Relaxed crystal structures

Mn3Fe3SiP2 (P-62m), relaxed in r2SCAN:
{"group": "P-62m", "cell": {"a": 6.123, "c": 3.248}, "sites": [["Mn", "3g", 0.5981, 0, 0.5], ["Fe", "3f", 0.2647, 0, 0], ["P", "2c", "1/3", "2/3", 0], ["Si", "1b", 0, 0, 0.5]]}

Mn3Ru3Si2P (P-62m), relaxed in r2SCAN:
{"group": "P-62m", "cell": {"a": 6.574, "c": 3.227}, "sites": [["Mn", "3g", 0.6016, 0, 0.5], ["Ru", "3f", 0.2581, 0, 0], ["Si", "2c", "1/3", "2/3", 0], ["P", "1b", 0, 0, 0.5]]}

Mn3Ru3SiAs2 (P-62m), relaxed in r2SCAN:
{"group": "P-62m", "cell": {"a": 6.617, "c": 3.391}, "sites": [["Mn", "3g", 0.6082, 0, 0.5], ["Ru", "3f", 0.2571, 0, 0], ["As", "2c", "1/3", "2/3", 0], ["Si", "1b", 0, 0, 0.5]]}

Mn3Os3Si2P (P-62m), relaxed in r2SCAN:
{"group": "P-62m", "cell": {"a": 6.617, "c": 3.211}, "sites": [["Mn", "3g", 0.6001, 0, 0.5], ["Os", "3f", 0.2601, 0, 0], ["Si", "2c", "1/3", "2/3", 0], ["P", "1b", 0, 0, 0.5]]}

Mn3Rh3GaSi2 (P-62m), relaxed in PBE:
{"group": "P-62m", "cell": {"a": 6.369, "c": 3.657}, "sites": [["Mn", "3g", 0.5845, 0, 0.5], ["Rh", "3f", 0.2665, 0, 0], ["Si", "2c", "1/3", "2/3", 0], ["Ga", "1b", 0, 0, 0.5]]}

MnRhSi (P-62m), relaxed in PBE:
{"group": "P-62m", "cell": {"a": 6.367, "c": 3.55}, "sites": [["Mn", "3g", 0.592, 0, 0.5], ["Rh", "3f", 0.2584, 0, 0], ["Si", "2c", "1/3", "2/3", 0], ["Si", "1b", 0, 0, 0.5]]}

Mn3Fe3SiAs2 (P-62m), relaxed in r2SCAN:
{"group": "P-62m", "cell": {"a": 6.335, "c": 3.269}, "sites": [["Mn", "3g", 0.6088, 0, 0.5], ["Fe", "3f", 0.2574, 0, 0], ["As", "2c", "1/3", "2/3", 0], ["Si", "1b", 0, 0, 0.5]]}
